Relaxed point defects in InSnCuS4 (P4122)

Each is one defect in a periodic cell, named by the atoms that it adds and removes. Nearby atoms may have rearranged, and its site needn't be the most stable one. Unless it was free, the lattice is the bulk crystal's, which may come from another functional.

Sn in place of one Cu atom (Cu7In8S32Sn9, charge +1), relaxed in r2SCAN+rVV10:
56
Lattice="-7.4136 -7.4136 0 7.4136 -7.4136 0 0 -7.4136 10.4587" pbc="T T T"
In 0.083 -13.013 0.028
S 5.572 -7.359 0.036
In 0.048 -5.595 0.011
Sn 3.751 -5.587 0.006
S 1.917 -3.749 0.009
S -1.834 -11.189 0.08
S 1.921 -7.381 0.05
Cu -5.534 -9.274 1.313
Cu 1.874 -9.336 1.297
S -3.559 -5.534 2.22
In -1.802 -7.461 2.499
Sn -1.789 -3.662 2.499
In -1.777 -14.833 2.644
S -3.599 -12.944 2.583
Sn -1.779 -11.107 2.643
S -0.014 -9.286 2.631
S 3.74 -9.303 2.641
S -0.04 -5.53 2.613
S -0.011 -1.889 2.64
S 0.082 -12.939 2.701
S -3.67 -9.3 2.66
Cu 1.941 -5.522 3.857
Sn 2.394 -12.965 4.304
S 5.344 -11.158 5.114
S -1.872 -14.884 5.239
S -1.862 -11.056 5.194
Sn -3.751 -9.347 5.227
Sn 3.655 -9.142 5.207
S -2.078 -7.367 5.169
S 1.852 -7.364 5.213
In -0.176 -16.898 5.299
S 1.669 -15.165 5.335
S -5.568 -11.154 5.267
In -0.16 -8.985 5.288
S 1.657 -10.769 5.373
Cu -1.83 -12.94 6.498
Cu 5.5 -12.927 6.603
S -3.759 -12.945 7.74
S 0.012 -20.36 7.85
Sn 1.787 -18.533 7.848
S 0.052 -12.933 7.834
S -3.76 -9.302 7.798
S 3.656 -9.297 7.79
In 1.793 -7.418 7.842
S -0.021 -16.754 7.881
In 1.792 -14.875 7.938
S 3.602 -12.933 7.879
Sn 1.781 -11.058 7.936
S -0.025 -9.249 7.883
Cu -1.911 -16.793 9.161
Cu -1.902 -9.231 9.172
Sn -3.583 -13.022 10.198
S 1.941 -18.598 10.381
S -5.468 -14.792 10.425
S -1.805 -14.837 10.359
S -1.807 -11.13 10.411

Sn in place of one Cu atom (Cu7In8S32Sn9, charge +2, atomic moments summing to 0.7 μB), relaxed in r2SCAN+rVV10:
56
Lattice="-7.4136 -7.4136 0 7.4136 -7.4136 0 0 -7.4136 10.4587" pbc="T T T"
S -1.867 -11.17 0.045
S 5.538 -7.377 -0.001
In 0.014 -5.59 0.024
Sn 3.723 -5.586 0.015
S -1.852 -3.735 0.015
S 1.896 -3.744 0.036
S 1.899 -7.38 0.088
Cu 1.875 -9.359 1.302
Cu -5.537 -9.243 1.31
S -3.55 -5.537 2.379
S -0.088 -12.948 2.546
S -0.007 -16.669 2.642
S -3.637 -12.939 2.587
Sn -1.888 -11.052 2.598
S -0.013 -9.335 2.632
In -1.756 -7.463 2.566
In 5.527 -7.47 2.595
S -0.031 -5.523 2.638
Sn -1.75 -3.648 2.566
S -3.691 -9.251 2.677
S 3.727 -9.342 2.663
Cu 1.916 -5.52 3.901
Sn 1.947 -12.969 3.979
S 5.438 -11.116 5.15
S -1.83 -14.849 5.214
S -1.824 -11.089 5.171
Sn 3.746 -9.149 5.241
S -1.979 -7.409 5.202
S 1.889 -7.422 5.207
In -0.089 -16.79 5.278
S -5.529 -11.097 5.262
Sn -3.661 -9.337 5.258
In -0.076 -9.096 5.264
S 1.82 -15.04 5.358
S 1.813 -10.902 5.38
Cu -1.826 -12.938 6.533
Cu 5.469 -12.932 6.561
Sn 1.817 -18.535 7.831
S -3.745 -12.946 7.782
S -3.742 -9.304 7.812
S 3.673 -9.296 7.803
In 1.822 -7.42 7.824
S 0.026 -5.532 7.765
S 0.019 -16.729 7.867
S 0.058 -12.941 7.863
S 3.622 -12.938 7.905
S 0.017 -9.283 7.862
In 1.815 -14.863 7.993
Sn 1.808 -11.09 7.977
Cu -1.886 -16.735 9.153
Cu -1.879 -9.287 9.154
In 0.004 -20.429 10.331
Sn -3.648 -13.016 10.275
S 1.903 -18.612 10.385
S -5.507 -14.774 10.425
S -1.849 -14.813 10.426

Sn in place of one In atom (Cu8In7S32Sn9, charge -1), relaxed in r2SCAN+rVV10:
56
Lattice="-7.4136 -7.4136 0 7.4136 -7.4136 0 0 -7.4136 10.4587" pbc="T T T"
S -1.946 -11.087 0.048
S -1.88 -7.362 0.003
S -1.869 -3.749 0.042
Cu -5.514 -9.319 1.309
Cu 1.906 -9.252 1.304
In -1.827 -14.829 2.612
S -3.667 -12.943 2.564
Sn -1.821 -11.119 2.625
S -3.648 -9.302 2.622
S -0.026 -9.291 2.606
S 3.764 -9.286 2.625
In -1.825 -7.417 2.621
S -3.664 -5.529 2.568
S -0.036 -5.535 2.612
Sn -1.823 -3.709 2.622
S -0.033 -1.887 2.605
S -0.036 -12.954 2.684
Cu 1.893 -12.944 3.942
Cu 1.872 -5.542 3.912
In 0.006 -16.65 5.224
S -1.865 -14.843 5.216
S 1.876 -14.849 5.223
S -1.851 -11.106 5.185
S 5.541 -11.081 5.186
Sn -3.705 -9.252 5.222
In 0.001 -9.235 5.224
Sn 3.707 -9.226 5.223
S -1.871 -7.435 5.229
S 1.869 -7.427 5.233
S -5.557 -11.109 5.265
S 1.88 -11.084 5.262
Cu -1.869 -12.952 6.538
Cu 5.532 -12.94 6.511
Sn 1.827 -18.533 7.823
S 0.029 -16.704 7.844
S 3.654 -16.714 7.825
In 1.83 -14.828 7.829
S -7.374 -12.952 7.766
S 0.038 -12.95 7.834
Sn 1.824 -11.127 7.825
S 0.036 -9.303 7.843
S 3.647 -9.287 7.822
In 1.827 -7.416 7.837
S -3.742 -12.947 7.888
S 3.673 -12.942 7.88
Cu -1.899 -16.661 9.135
Cu -1.896 -9.319 9.146
S 1.946 -18.504 10.399
S 1.883 -14.783 10.448
S 1.877 -11.16 10.405
Sn 0.002 -20.39 10.453
S -5.498 -14.837 10.453
S 5.505 -14.837 10.454
Sn -3.706 -12.989 10.456
In 0.004 -12.993 10.451
Sn 3.707 -12.992 10.454

In in place of one S atom (Cu8In9S31Sn8, charge +1), loosely relaxed in r2SCAN+rVV10:
56
Lattice="-7.4136 -7.4136 0 7.4136 -7.4136 0 0 -7.4136 10.4587" pbc="T T T"
Sn -3.793 -5.563 0.015
Sn 3.654 -5.571 0.004
S -1.924 -11.152 0.052
S 1.771 -7.305 0.084
Cu -5.577 -9.28 1.272
Cu 1.837 -9.248 1.343
Sn -1.8 -3.718 2.422
In -2.13 -7.543 2.518
S 0.002 -16.636 2.637
In -1.818 -14.843 2.598
S -3.624 -12.953 2.57
S -0.039 -12.93 2.595
Sn -1.812 -11.135 2.614
S 3.766 -9.342 2.614
S -0.099 -9.191 2.607
S -3.778 -5.61 2.553
S -3.763 -9.412 2.657
Cu 1.812 -12.998 3.929
In -0.046 -5.471 3.984
Cu -4.844 -12.979 4.402
In -0.03 -16.568 5.248
S -1.925 -14.847 5.218
S -1.895 -11.072 5.182
S 1.881 -11.106 5.237
In -0.007 -9.274 5.212
Sn 3.757 -9.34 5.205
S -1.865 -7.392 5.189
S 1.879 -14.843 5.263
S -5.481 -11.054 5.334
S 5.625 -11.09 5.331
Sn -3.717 -9.209 5.26
S 1.964 -7.529 5.259
Cu -1.971 -12.93 6.508
Cu 5.513 -12.95 6.674
S 0.023 -12.947 7.702
S 3.654 -16.689 7.827
Sn 1.823 -11.12 7.81
S 0.048 -9.286 7.806
S 3.677 -9.344 7.824
Sn 1.805 -18.518 7.903
S 0.037 -16.686 7.879
In -5.545 -14.855 7.867
In 1.824 -14.841 7.886
S -7.367 -12.965 7.854
S 3.624 -12.961 7.922
S -3.78 -12.936 7.902
Cu -1.854 -9.221 9.066
Cu -1.88 -16.723 9.157
In -0.121 -12.95 10.193
S -1.941 -11.147 10.32
In -0.049 -20.434 10.446
S 1.826 -18.548 10.448
S -5.557 -14.805 10.445
S 5.48 -14.79 10.445
S 1.785 -11.183 10.426
S -1.903 -14.758 10.452

In in place of one S atom (Cu8In9S31Sn8, charge +3), loosely relaxed in r2SCAN+rVV10:
56
Lattice="-7.4136 -7.4136 0 7.4136 -7.4136 0 0 -7.4136 10.4587" pbc="T T T"
S -1.812 -11.165 0.02
S -1.849 -3.77 0.024
Cu -5.436 -9.293 1.234
Cu 1.972 -9.329 1.241
S -3.637 -12.922 2.545
Sn -1.798 -11.108 2.565
S 0.07 -9.354 2.571
S 3.802 -9.381 2.603
S -7.332 -9.215 2.577
S -3.619 -9.245 2.614
In -1.655 -7.529 2.562
In 5.585 -7.403 2.562
S -0.044 -5.532 2.607
Sn -1.601 -3.566 2.559
S -0.006 -12.941 2.7
In 2.851 -12.983 3.348
Cu 1.913 -5.526 3.901
Cu 0.282 -12.938 5.058
S -1.843 -11.074 5.134
S 5.542 -11.1 5.112
In 0.03 -16.664 5.233
S -1.833 -14.873 5.167
S 1.896 -14.807 5.204
S -5.509 -11.061 5.226
S 1.897 -11.13 5.244
Sn -3.674 -9.256 5.204
In 0.017 -9.216 5.203
Sn 3.741 -9.227 5.191
S 1.903 -7.463 5.173
S -1.89 -7.418 5.155
Cu -1.809 -12.951 6.475
Cu 5.564 -12.936 6.489
S -3.723 -12.948 7.742
Sn 1.82 -18.521 7.788
S 0.06 -16.683 7.837
S 0.094 -12.957 7.776
S -7.345 -12.943 7.791
Sn 1.89 -11.119 7.844
S -3.71 -9.316 7.771
S 0.059 -9.327 7.819
S 3.697 -9.294 7.765
In 1.819 -7.432 7.789
In 1.91 -14.843 7.861
S 3.72 -12.941 7.868
Cu -1.86 -16.709 9.128
Cu -1.851 -9.31 9.133
Sn -3.629 -13.005 10.192
In 0.047 -20.428 10.397
S 1.956 -18.626 10.391
S 1.937 -14.794 10.448
S 5.595 -14.796 10.441
In 0.072 -13.016 10.437
Sn 3.769 -13.002 10.433
S 1.925 -11.175 10.389
S -5.447 -14.76 10.452
S -1.854 -14.774 10.452

In in place of one S atom (Cu8In9S31Sn8, charge -1), loosely relaxed in r2SCAN+rVV10:
56
Lattice="-7.4136 -7.4136 0 7.4136 -7.4136 0 0 -7.4136 10.4587" pbc="T T T"
S -1.866 -11.191 0.038
Cu 1.734 -9.134 1.238
Cu -5.598 -9.295 1.316
In 2.892 -11.897 2.453
In -1.634 -7.507 2.53
S -0.16 -13.006 2.628
S -3.695 -12.938 2.573
Sn -1.904 -11.146 2.611
S -3.67 -9.217 2.601
In 5.526 -7.502 2.572
S 0.128 -5.662 2.57
Sn -1.688 -3.866 2.555
S -0.049 -1.933 2.643
S -0.014 -9.408 2.658
S 3.56 -9.158 2.679
Cu 1.949 -5.561 3.99
Cu 1.382 -12.957 4.257
S -1.905 -7.372 5.123
S 1.851 -14.892 5.213
S -1.872 -14.842 5.216
S -1.896 -11.052 5.184
Sn -3.697 -9.224 5.191
Sn 3.749 -9.214 5.246
In -0.024 -16.696 5.253
S -5.499 -11.088 5.271
S 5.533 -11.035 5.298
In -0.004 -9.202 5.253
S 1.896 -7.444 5.278
S 1.864 -11.074 5.351
Cu -1.878 -12.943 6.535
Cu 5.541 -12.937 6.552
S 0.071 -16.7 7.841
In 1.832 -14.809 7.809
S -7.362 -12.926 7.833
S 0.055 -12.927 7.785
S 3.702 -9.264 7.825
S -3.716 -9.248 7.761
S 0.037 -9.246 7.808
Sn 1.87 -18.524 7.862
In -5.571 -14.813 7.878
S -3.716 -12.957 7.883
S 3.675 -12.95 7.86
Sn 1.855 -11.081 7.885
Cu -1.833 -9.21 9.044
Cu -1.808 -16.791 9.138
S -1.697 -11.076 10.332
In 0.034 -20.428 10.43
S 1.776 -18.457 10.444
S -5.602 -14.859 10.438
S -1.719 -14.902 10.44
S 5.533 -14.797 10.433
S 1.888 -14.736 10.392
Sn -3.531 -13.072 10.433
Sn 3.733 -13.006 10.428
In 0.03 -12.936 10.38
S 1.946 -11.136 10.426

In in place of one S atom (Cu8In9S31Sn8, charge -3), relaxed in r2SCAN+rVV10:
56
Lattice="-7.4136 -7.4136 0 7.4136 -7.4136 0 0 -7.4136 10.4587" pbc="T T T"
S 1.731 -7.339 0.037
Sn -3.788 -5.562 0.016
S 1.723 -3.757 0.018
Cu -5.593 -9.284 1.238
Cu 1.788 -9.272 1.264
Sn -1.81 -3.668 2.38
Sn -1.85 -11.1 2.55
In -1.964 -7.401 2.488
S 0.047 -16.549 2.63
S 3.593 -12.98 2.584
S -3.661 -12.941 2.604
S -0.089 -12.923 2.566
S -3.693 -9.305 2.573
S -0.041 -9.286 2.606
S 3.729 -9.308 2.58
In 5.553 -7.429 2.576
Cu 1.754 -12.984 3.915
In -0.048 -5.605 3.855
Cu -4.795 -12.983 4.478
S -1.903 -11.094 5.135
In -0.035 -16.603 5.193
S -1.918 -14.867 5.192
S 1.847 -14.815 5.247
S 1.854 -11.15 5.226
S -5.504 -11.045 5.246
Sn 3.76 -9.394 5.203
In -0.011 -9.33 5.192
Sn -3.716 -9.172 5.212
S 1.953 -7.544 5.229
S 5.629 -11.141 5.304
S -1.823 -7.427 5.299
Cu -1.957 -12.961 6.409
Cu 5.576 -13.003 6.667
S 0.016 -12.953 7.672
S -3.671 -16.705 7.85
S 0.064 -16.696 7.804
S 3.697 -16.651 7.827
In -5.499 -14.857 7.845
S -7.322 -12.963 7.833
S -3.742 -12.962 7.793
S 3.656 -12.988 7.807
Sn 1.868 -11.101 7.836
S 0.064 -9.257 7.77
Sn 1.882 -18.512 7.866
In 1.832 -14.828 7.857
Cu -1.766 -9.197 9.036
Cu -1.739 -16.692 9.138
In -0.146 -12.945 10.168
S -1.926 -11.102 10.253
In -0.04 -20.43 10.42
S 1.808 -18.535 10.428
S -5.581 -14.827 10.415
S -1.878 -14.793 10.368
S 5.53 -14.833 10.431
Sn 3.658 -12.999 10.415
S -1.863 -18.526 10.455

In in place of one S atom (Cu8In9S31Sn8, charge +2, atomic moments summing to 0.7 μB), loosely relaxed in r2SCAN+rVV10:
56
Lattice="-7.4136 -7.4136 0 7.4136 -7.4136 0 0 -7.4136 10.4587" pbc="T T T"
S -1.826 -11.182 0.023
Cu -5.465 -9.313 1.237
Cu 1.92 -9.292 1.244
S -3.652 -12.931 2.544
In -1.64 -7.541 2.5
Sn -1.586 -3.548 2.508
Sn -1.811 -11.124 2.573
S 0.059 -9.369 2.606
S 3.792 -9.374 2.584
S -3.613 -9.253 2.597
S -7.324 -9.202 2.603
In 5.571 -7.403 2.575
S -0.04 -5.532 2.582
S -0.014 -12.948 2.726
In 2.812 -12.973 3.293
Cu 1.907 -5.526 3.908
Cu 0.26 -12.943 5.089
S -1.852 -11.063 5.142
S 5.545 -11.116 5.078
S -1.885 -7.41 5.111
In 0.023 -16.677 5.235
S -1.851 -14.866 5.185
S 1.89 -14.814 5.214
S -5.492 -11.066 5.238
Sn -3.672 -9.241 5.195
In 0.025 -9.197 5.217
Sn 3.748 -9.248 5.18
S 1.932 -7.457 5.183
S 1.898 -11.129 5.251
Cu -1.872 -12.934 6.514
Cu 5.573 -12.944 6.467
S 0.108 -12.954 7.72
S 0.09 -16.701 7.806
S -7.334 -12.947 7.768
Sn -5.547 -11.129 7.818
Sn 1.9 -11.11 7.838
S -3.684 -9.301 7.767
S 0.079 -9.306 7.798
S 3.725 -9.311 7.756
In 1.873 -7.416 7.81
In 1.923 -14.849 7.861
S -3.703 -12.95 7.89
S 3.727 -12.939 7.852
Cu -1.801 -16.759 9.114
Cu -1.801 -9.252 9.13
In 0.04 -20.431 10.36
S 1.85 -18.558 10.378
S -5.549 -14.833 10.421
S -1.784 -14.844 10.412
S 1.929 -14.782 10.444
In 0.042 -13.012 10.392
Sn 3.75 -12.998 10.425
S 1.924 -11.18 10.383
S 5.574 -14.777 10.452
Sn -3.666 -13.02 10.452
S -1.771 -11.117 10.457

In in place of one Cu atom (Cu7In9S32Sn8, charge +2), relaxed in r2SCAN+rVV10:
56
Lattice="-7.4136 -7.4136 0 7.4136 -7.4136 0 0 -7.4136 10.4587" pbc="T T T"
S -1.884 -11.165 0.038
In -0.004 -5.589 0.02
Sn 3.707 -5.586 0.013
S -1.888 -3.754 0.048
S 1.884 -3.749 0.027
S 1.885 -7.376 0.083
Cu 1.884 -9.352 1.304
Cu -5.528 -9.253 1.309
S -0.132 -12.953 2.51
S -3.563 -5.541 2.496
S -0.007 -16.661 2.632
S -3.652 -12.937 2.578
Sn -1.898 -11.054 2.591
S -0.012 -9.344 2.625
In -1.749 -7.459 2.597
In 5.512 -7.473 2.584
S -0.028 -5.523 2.636
Sn -1.746 -3.652 2.605
S 3.728 -9.35 2.666
S -3.691 -9.244 2.675
In 1.858 -12.963 3.91
Cu 1.902 -5.523 3.913
S -1.831 -14.836 5.208
S -1.825 -11.1 5.166
S 5.491 -11.094 5.174
In -0.04 -9.165 5.247
Sn 3.77 -9.168 5.24
S 1.896 -7.453 5.207
S -1.926 -7.429 5.22
In -0.048 -16.719 5.256
S 1.883 -14.948 5.329
S -5.522 -11.067 5.259
S 1.881 -10.987 5.35
Sn -3.639 -9.314 5.252
Cu -1.842 -12.937 6.547
Cu 5.48 -12.934 6.552
Sn 1.826 -18.531 7.824
S -7.377 -12.944 7.756
S -3.748 -12.944 7.818
S -3.743 -9.296 7.806
S 0.032 -9.301 7.848
S 3.669 -9.304 7.796
In 1.828 -7.421 7.819
S 0.033 -16.714 7.852
S 0.049 -12.943 7.864
S 3.638 -12.94 7.91
In 1.82 -14.847 7.982
Sn 1.816 -11.111 7.963
Cu -1.888 -16.716 9.143
Cu -1.881 -9.309 9.147
In -0.018 -20.427 10.317
Sn -3.695 -13.012 10.34
S 1.888 -18.608 10.391
S -5.526 -14.776 10.433
S 5.523 -14.793 10.448
S -1.884 -14.794 10.453

In in place of one Sn atom (Cu8In9S32Sn7, charge -1), loosely relaxed in r2SCAN+rVV10:
56
Lattice="-7.4136 -7.4136 0 7.4136 -7.4136 0 0 -7.4136 10.4587" pbc="T T T"
S -1.881 -11.167 0.032
S -1.86 -7.393 0.005
S 1.889 -7.369 0.004
S -1.856 -3.73 0.045
Cu -5.541 -9.305 1.305
Cu 1.883 -9.284 1.309
In -1.819 -14.824 2.598
S -3.661 -12.936 2.572
S -0.026 -12.938 2.624
Sn -1.816 -11.115 2.601
S -3.672 -9.304 2.646
S -0.034 -9.291 2.617
S 7.372 -9.3 2.612
In -1.841 -7.401 2.587
S -3.651 -5.527 2.588
S -0.023 -5.53 2.615
Sn -1.836 -3.724 2.586
S 3.751 -9.29 2.657
Cu 1.904 -12.944 3.926
Cu 1.896 -5.525 3.919
In 0.004 -16.662 5.222
S -1.882 -14.865 5.215
S 1.884 -14.86 5.231
S -1.877 -11.077 5.174
S 5.529 -11.073 5.178
Sn -3.706 -9.239 5.217
In 0.007 -9.225 5.223
Sn 3.702 -9.24 5.228
S -1.883 -7.449 5.223
S 1.888 -7.441 5.232
S -5.524 -11.076 5.274
S 1.882 -11.083 5.269
Cu -1.902 -12.947 6.515
Cu 5.524 -12.937 6.533
S 0.04 -16.714 7.833
In 1.817 -14.822 7.847
S -7.387 -12.943 7.83
S 0.026 -12.935 7.819
Sn 1.818 -11.117 7.84
S -3.745 -9.286 7.789
S 0.036 -9.292 7.83
S 3.676 -9.301 7.802
Sn 1.839 -18.552 7.862
In -5.571 -14.812 7.866
S -3.761 -12.942 7.854
S 3.663 -12.939 7.88
Cu -1.864 -16.712 9.145
Cu -1.873 -9.294 9.135
S 1.857 -18.556 10.407
S 5.529 -14.786 10.444
In -0.033 -13.005 10.444
S 1.885 -11.171 10.411
In 0.03 -20.418 10.457
S -5.555 -14.811 10.45
In -3.709 -13.005 10.452
Sn 3.712 -12.998 10.455

Sn in place of one In atom (Cu16In15S64Sn17, charge +1), relaxed in r2SCAN+rVV10:
112
Lattice="7.4136 7.4136 -10.4587 7.4136 -7.4136 -10.4587 -7.4136 7.4136 -10.4587" pbc="T T T"
In 5.577 7.4 -28.74
S 5.524 3.754 -26.187
S 9.299 3.754 -26.101
In 7.415 5.592 -26.139
S 5.531 7.39 -26.139
S 3.664 5.536 -23.568
S 3.65 1.887 -23.483
S 7.444 1.887 -23.531
S 11.069 1.886 -23.483
Sn 9.231 3.714 -23.536
S 7.448 5.534 -23.525
S 3.664 9.301 -23.486
Cu 5.527 5.531 -22.209
S 1.854 3.65 -20.953
S 9.301 3.672 -20.962
S 1.883 11.082 -20.965
S 1.852 0.05 -20.906
S 5.523 0.022 -20.921
S 9.304 0.023 -20.913
S 12.974 0.049 -20.928
Sn 3.735 1.826 -20.914
In 7.414 1.821 -20.917
Sn 11.092 1.826 -20.92
S 5.527 3.671 -20.872
S 1.883 7.443 -20.914
S 5.527 7.448 -20.918
Sn 3.707 9.238 -20.913
Cu 1.874 5.514 -19.621
Cu 1.872 12.946 -19.619
S 3.759 1.885 -18.351
S 11.178 1.886 -18.352
S 3.748 -1.88 -18.263
In 5.598 -0.002 -18.298
S -0.019 1.886 -18.333
S 7.385 1.888 -18.303
Sn -1.835 3.727 -18.284
Sn 5.597 3.714 -18.298
S -0.04 5.53 -18.302
S 3.75 5.529 -18.263
S 7.38 5.535 -18.31
In -1.821 7.426 -18.302
In 5.59 7.42 -18.302
S -0.03 9.303 -18.297
S 3.751 9.3 -18.343
Sn -1.823 11.115 -18.298
S -0.043 12.947 -18.3
Cu 1.902 1.892 -16.998
Cu 9.317 1.889 -16.987
Cu 1.895 9.307 -16.981
S 5.53 -3.659 -15.728
Sn 3.706 -1.815 -15.688
In 7.411 -1.813 -15.695
Sn 11.12 -1.818 -15.687
S 1.882 -0.026 -15.691
S 5.527 -0.025 -15.685
S 9.302 -0.029 -15.691
S -1.879 3.75 -15.73
S 5.528 3.755 -15.734
In 0.003 5.601 -15.681
Sn 3.707 5.599 -15.688
In 7.412 5.593 -15.695
S -1.888 7.385 -15.684
S 1.887 7.388 -15.69
S 5.532 7.389 -15.683
S 9.292 -3.665 -15.645
S 1.883 3.754 -15.648
S 9.302 3.754 -15.647
Cu -1.888 1.898 -14.386
Cu 5.522 1.898 -14.395
Cu -1.899 9.307 -14.388
Sn 9.25 -3.686 -13.092
S 3.664 -1.884 -13.113
S 7.454 -1.885 -13.074
In 1.824 0.006 -13.073
In 9.236 0.012 -13.073
S 0.034 1.888 -13.077
S 7.445 1.889 -13.077
Sn 1.826 3.705 -13.077
Sn 9.238 3.701 -13.077
S -3.747 5.527 -13.111
S 0.036 5.526 -13.068
S 3.667 5.534 -13.112
S 7.458 5.533 -13.076
In 1.817 7.411 -13.077
S 7.434 -5.528 -13.041
S 3.664 1.888 -13.033
Cu 5.541 -1.903 -11.755
Cu -1.883 5.508 -11.752
Cu 5.545 5.528 -11.757
Sn 7.413 -5.586 -10.458
S 1.886 0.035 -10.458
S 5.53 0.029 -10.461
In 0 1.824 -10.458
Sn 3.707 1.824 -10.463
In 7.414 1.825 -10.458
S 1.885 3.661 -10.508
S 5.561 -3.764 -10.423
S -1.884 3.661 -10.409
S 5.531 3.668 -10.41
Cu 1.89 -1.877 -9.167
Cu 1.886 5.512 -9.165
S 3.751 1.887 -7.89
S 3.751 -1.877 -7.807
S -0.033 1.889 -7.84
Sn -1.825 3.705 -7.84
S -0.035 5.527 -7.85
S 3.748 5.527 -7.805
Cu 1.893 1.893 -6.53
Sn 3.707 -1.818 -5.229
S 1.883 -0.024 -5.236
Cu -1.897 1.897 -3.916
In 1.838 -0.014 -2.635

One Cu vacancy (Cu15In16S64Sn16, charge -1), relaxed in r2SCAN+rVV10:
111
Lattice="7.4136 7.4136 -10.4587 7.4136 -7.4136 -10.4587 -7.4136 7.4136 -10.4587" pbc="T T T"
In 5.608 7.45 -28.767
S 5.543 3.763 -26.188
S 9.302 3.733 -26.099
Sn 3.715 5.597 -26.149
In 7.45 5.618 -26.144
S 5.532 7.384 -26.143
S 3.662 5.532 -23.575
S 3.666 1.887 -23.477
S 7.444 1.887 -23.536
S 11.073 1.885 -23.493
Sn 9.233 3.709 -23.534
S 7.444 5.527 -23.522
S 3.664 9.302 -23.488
Cu 5.522 5.529 -22.215
S 1.89 3.667 -20.967
S 9.297 3.662 -20.964
S 1.887 11.08 -20.963
S 1.89 0.037 -20.913
S 5.534 0.027 -20.929
S 9.299 0.029 -20.918
S 12.937 0.029 -20.931
In -0.004 1.828 -20.876
Sn 3.722 1.828 -20.885
In 7.414 1.82 -20.916
Sn 11.12 1.821 -20.921
S 5.543 3.673 -20.885
S 1.888 7.448 -20.915
S 5.53 7.448 -20.917
In 0 9.237 -20.913
Sn 3.711 9.239 -20.914
Cu 1.893 5.527 -19.621
S 3.768 1.901 -18.36
S 11.14 1.889 -18.351
S 11.174 -1.871 -18.262
In 5.565 0.03 -18.302
S -0.06 1.903 -18.301
S 7.39 1.89 -18.299
Sn -1.816 3.681 -18.316
Sn 5.572 3.685 -18.31
S -0.039 5.529 -18.313
S 3.754 5.537 -18.262
S 7.376 5.518 -18.31
In -1.818 7.411 -18.297
In 5.596 7.408 -18.295
S -0.029 9.301 -18.296
S 3.759 9.298 -18.344
Sn -1.818 11.129 -18.296
S -0.034 12.948 -18.308
Cu 9.299 1.895 -16.981
Cu 1.903 9.295 -16.987
S 5.521 -3.655 -15.728
Sn 3.678 -1.805 -15.676
In 7.41 -1.818 -15.693
S 1.902 -0.044 -15.687
S 5.53 -0.034 -15.68
S 9.3 -0.028 -15.689
S -1.891 3.753 -15.737
S 5.538 3.753 -15.733
Sn -3.699 5.597 -15.69
In 0.03 5.559 -15.692
Sn 3.682 5.567 -15.683
In 7.407 5.597 -15.694
S -1.868 7.374 -15.681
S 1.888 7.385 -15.691
S 5.516 7.376 -15.681
S 9.3 -3.658 -15.643
S 1.9 3.754 -15.626
S 9.297 3.757 -15.643
Cu -1.889 1.896 -14.391
Cu 5.525 1.894 -14.392
Cu -1.896 9.307 -14.396
S 7.442 -5.526 -13.059
Sn 9.237 -3.711 -13.071
S 3.67 -1.894 -13.106
S 7.449 -1.884 -13.072
In 1.827 -0.001 -13.114
In 9.236 0 -13.075
S 0.034 1.89 -13.076
S 7.449 1.889 -13.075
Sn 1.827 3.719 -13.105
Sn 9.238 3.713 -13.077
S -3.75 5.534 -13.114
S 0.03 5.532 -13.064
S 3.671 5.541 -13.106
S 7.449 5.532 -13.07
In 1.819 7.414 -13.077
S 3.667 1.891 -13.027
Cu 5.53 -1.885 -11.754
Cu -1.889 5.518 -11.754
Cu 5.53 5.517 -11.752
S 1.887 0.029 -10.474
S 5.529 0.035 -10.458
In 0.008 1.824 -10.464
Sn 3.702 1.825 -10.463
S 1.886 3.668 -10.515
S 5.516 -3.742 -10.426
S -1.881 3.663 -10.411
S 5.532 3.663 -10.41
Cu 1.892 -1.885 -9.164
Cu -5.519 5.528 -9.163
Cu 1.893 5.522 -9.16
S 3.757 1.886 -7.887
S -0.04 5.546 -7.851
S 3.756 -1.889 -7.805
S -0.03 1.887 -7.841
Sn -1.818 3.716 -7.837
S -3.661 5.526 -7.798
Cu 1.899 1.89 -6.524
S 1.886 -0.029 -5.228
Cu -1.886 1.893 -3.934
In 1.823 0.009 -2.606
